Relaxed structures: P42/mnm RuO2(110) on Cmc21 WP2(010)

3 cells of RuO2(110) on 4 of WP2(010), with [001] along [100]; the film is strained by +4.9% and +2.0% in the plane and −0.9% along its normal. The learned potential PET-MAD placed the film on the substrate, for up to three pairs of terminations. DFT then relaxed up to 6 Å on each side of the interface, with the rest of the substrate held and the rest of the film rigid, and the same atoms of each slab alone.

The interface (48 O, 48 P, 24 Ru and 24 W atoms), relaxed in r2SCAN+rVV10:
144
Lattice="3.1716 0 0 0 19.8889 0 0 0 43.2" pbc="T T F"
P 1.59 3.789 7.206
P 1.59 8.761 7.206
P 1.59 13.734 7.206
P 1.59 18.706 7.206
P 1.59 0.565 8.574
W 0.004 2.5 8.614
P 1.59 5.537 8.574
W 0.004 7.472 8.614
P 1.59 10.509 8.574
W 0.004 12.445 8.614
P 1.59 15.481 8.574
W 0.004 17.417 8.614
P 1.59 3.082 10.349
P 1.59 8.055 10.349
P 1.59 13.027 10.349
P 1.59 17.999 10.349
W 0.003 -0.001 10.512
W 0.003 4.971 10.512
W 0.003 9.944 10.512
W 0.003 14.916 10.512
P 1.588 1.459 11.748
P 1.588 6.431 11.748
P 1.588 11.403 11.748
P 1.588 16.375 11.748
P 0 3.981 12.839
P 0 8.953 12.839
P 0 13.925 12.839
P 0 18.898 12.839
W 1.586 2.482 14.037
W 1.586 7.454 14.037
W 1.586 12.427 14.037
W 1.586 17.399 14.037
P 0 0.583 14.302
P 0 5.555 14.302
P 0 10.527 14.302
P 0 15.499 14.302
P 0 3.069 15.853
P 0 8.041 15.853
P 0 13.013 15.853
P 0 17.985 15.853
W 1.586 4.968 16.117
W 1.586 9.941 16.117
W 1.586 14.913 16.117
W 1.586 19.885 16.117
P 0 1.495 17.315
P 0 6.467 17.315
P 0 11.439 17.315
P 0 16.411 17.315
P 1.585 8.888 18.376
P 1.585 13.9 18.423
P 1.585 18.879 18.381
P 1.585 3.974 18.462
W 3.171 7.402 19.631
W 3.171 17.393 19.599
W 3.171 2.479 19.682
P 1.585 10.548 19.718
W 3.171 12.436 19.666
P 1.585 0.577 19.824
P 1.585 15.482 19.864
P 1.585 5.52 19.966
W 3.171 9.87 21.38
P 1.585 18.03 21.391
P 1.585 2.968 21.539
P 1.585 7.978 21.462
W 3.171 0.023 21.573
P 1.585 12.994 21.608
W 3.171 14.927 21.643
W 3.17 4.955 21.859
P 1.585 11.078 22.669
P 1.585 16.369 22.767
P 1.585 1.259 22.988
P 1.585 6.539 23.047
O 3.169 4.088 23.57
O 1.584 10.97 24.23
O 1.584 17.107 24.167
O 3.17 8.647 25.262
O 3.17 19.341 25.297
Ru 1.585 0.779 25.386
Ru 3.17 4.013 25.439
Ru 1.584 7.314 25.368
O 3.17 2.042 25.494
O 3.17 6.062 25.517
Ru 3.17 10.699 25.506
O 3.17 12.739 25.473
Ru 1.584 14.015 25.525
O 3.17 15.3 25.475
Ru 3.17 17.312 25.493
O 1.584 4.065 26.683
O 1.584 10.628 26.661
O 1.584 17.379 26.652
O 1.585 0.708 27.346
O 1.584 7.443 27.338
O 1.584 14.015 27.384
Ru 3.17 0.757 28.537
Ru 3.17 7.403 28.534
O 3.17 2.784 28.567
Ru 1.584 4.086 28.576
O 3.17 5.379 28.567
O 3.17 9.416 28.574
Ru 1.584 10.699 28.572
O 3.17 11.988 28.552
Ru 3.17 14.019 28.563
O 3.17 16.05 28.554
Ru 1.584 17.341 28.567
O 3.17 18.624 28.566
O 1.585 0.763 29.759
O 1.585 7.393 29.759
O 1.585 14.022 29.759
O 1.584 4.076 30.482
O 1.584 10.706 30.482
O 1.584 17.335 30.482
Ru 1.585 0.766 31.701
O 3.17 2.038 31.689
Ru 3.17 4.078 31.68
O 3.171 6.118 31.687
Ru 1.585 7.395 31.701
O 3.17 8.668 31.689
Ru 3.17 10.708 31.68
O 3.171 12.748 31.687
Ru 1.585 14.025 31.701
O 3.17 15.297 31.689
Ru 3.17 17.338 31.68
O 3.171 19.378 31.687
O 1.583 4.077 32.876
O 1.583 10.707 32.876
O 1.583 17.336 32.876
O 1.584 0.763 33.631
O 1.584 7.393 33.631
O 1.584 14.022 33.631
Ru 1.583 4.082 34.731
Ru 1.583 10.712 34.731
Ru 1.583 17.342 34.731
Ru 3.165 0.766 34.908
O 3.167 2.835 34.886
O 3.169 5.329 34.887
Ru 3.165 7.396 34.908
O 3.167 9.465 34.886
O 3.169 11.959 34.887
Ru 3.165 14.025 34.908
O 3.167 16.095 34.886
O 3.169 18.589 34.887
O 1.577 0.765 35.956
O 1.577 7.394 35.956
O 1.577 14.024 35.956

The strained slab of P42/mnm RuO2(110) alone (48 O and 24 Ru atoms), relaxed in r2SCAN+rVV10:
72
Lattice="3.1716 0 0 0 19.8889 0 0 0 25.6" pbc="T T F"
O 1.585 4.069 6.991
O 1.585 10.699 6.99
O 1.585 17.328 6.99
Ru 3.171 4.069 8.028
Ru 3.171 10.698 8.028
Ru 3.171 17.328 8.028
O 3.169 2.003 8.072
O 3.169 6.134 8.072
O 3.169 8.633 8.072
O 3.169 12.764 8.072
O 3.169 15.263 8.072
O 3.169 19.393 8.073
Ru 1.583 0.754 8.214
Ru 1.583 7.383 8.214
Ru 1.583 14.013 8.214
O 1.585 4.069 9.329
O 1.585 10.698 9.329
O 1.585 17.328 9.329
O 1.584 0.752 10.058
O 1.584 7.382 10.058
O 1.584 14.011 10.058
Ru 3.169 0.753 11.247
O 3.17 2.787 11.235
Ru 1.584 4.068 11.227
O 3.17 5.35 11.236
Ru 3.169 7.383 11.247
O 3.171 9.416 11.236
Ru 1.584 10.698 11.226
O 3.17 11.98 11.236
Ru 3.169 14.013 11.247
O 3.17 16.046 11.235
Ru 1.584 17.328 11.227
O 3.17 18.609 11.236
O 1.584 0.754 12.438
O 1.584 7.384 12.438
O 1.584 14.013 12.438
O 1.584 4.067 13.161
O 1.584 10.697 13.161
O 1.584 17.326 13.161
Ru 1.584 0.757 14.379
O 3.17 2.029 14.367
Ru 3.17 4.069 14.358
O 3.17 6.109 14.365
Ru 1.584 7.386 14.379
O 3.17 8.659 14.367
Ru 3.17 10.699 14.358
O 3.17 12.739 14.365
Ru 1.584 14.016 14.379
O 3.17 15.288 14.367
Ru 3.17 17.329 14.358
O 3.17 19.369 14.365
O 1.583 4.068 15.555
O 1.583 10.698 15.555
O 1.583 17.327 15.555
O 1.583 0.754 16.31
O 1.583 7.384 16.31
O 1.583 14.013 16.31
Ru 1.582 4.073 17.41
Ru 1.582 10.703 17.41
Ru 1.582 17.333 17.41
Ru 3.164 0.757 17.587
O 3.167 2.826 17.565
O 3.168 5.32 17.566
Ru 3.164 7.387 17.587
O 3.167 9.456 17.565
O 3.168 11.95 17.566
Ru 3.164 14.016 17.587
O 3.167 16.085 17.565
O 3.168 18.58 17.566
O 1.576 0.756 18.635
O 1.576 7.386 18.635
O 1.576 14.015 18.635
